Relaxed surfaces of LaNiGa2 (Cmcm)

Miller indices refer to the conventional cell with roughly a = 4.1 Å, b = 11.1 Å, c = 6.7 Å. A slab's termination, or an adsorbate's site, needn't be the most stable one. Unless it was free, the lattice is the bulk crystal's, which may come from another functional.

A (010) slab (8 Ga, 4 La and 4 Ni atoms), relaxed in RPBE:
16
Lattice="4.1419 0 0 0 6.9609 0 0 0 25.5596" pbc="T T F"
La 0 5.221 8.106
Ga 2.071 0.429 9.028
Ga 2.071 3.051 9.028
Ni 0 1.74 9.663
Ni 2.071 5.221 10.385
Ga 0 3.873 11.006
Ga 0 6.568 11.006
La 2.071 1.74 12.154
La 2.071 5.221 13.405
Ga 0 0.393 14.554
Ga 0 3.088 14.554
Ni 2.071 1.74 15.174
Ni 0 5.221 15.897
Ga 2.071 3.91 16.532
Ga 2.071 6.532 16.532
La 0 1.74 17.454

A (010) slab with N added as an adsorbate (16 Ga, 8 La, 1 N and 8 Ni atoms), relaxed in RPBE with the first 18 atoms held:
33
Lattice="4.1419 6.9609 0 -4.1419 6.9609 0 0 0 25.5596" pbc="T T F"
La 0 5.221 6.856
La 0 12.182 6.856
Ga -2.071 7.39 7.778
Ga 2.071 7.39 7.778
Ga -2.071 10.012 7.778
Ga 2.071 10.012 7.778
Ni 0 1.74 8.413
Ni 0 8.701 8.413
Ni -2.071 5.221 9.135
Ni 2.071 5.221 9.135
Ga 0 3.873 9.756
Ga 0 6.568 9.756
Ga 0 10.834 9.756
Ga 0 13.529 9.756
La -2.071 8.701 10.904
La 2.071 8.701 10.904
La -2.071 5.221 12.155
La 2.071 5.221 12.155
Ga 0.006 0.421 13.379
Ga 0.008 3.089 13.39
Ga -0.006 7.382 13.379
Ga -0.008 10.05 13.39
Ni 2.071 8.719 13.802
Ni -2.071 8.727 13.903
Ni 0.003 5.241 14.641
Ni -0.003 12.202 14.641
Ga -2.071 4.012 15.236
Ga 2.071 6.578 15.207
Ga 2.071 3.916 15.282
Ga -2.071 6.642 15.26
La -0.133 1.885 16.476
La 0.133 8.846 16.476
N 2.071 9.819 16.854
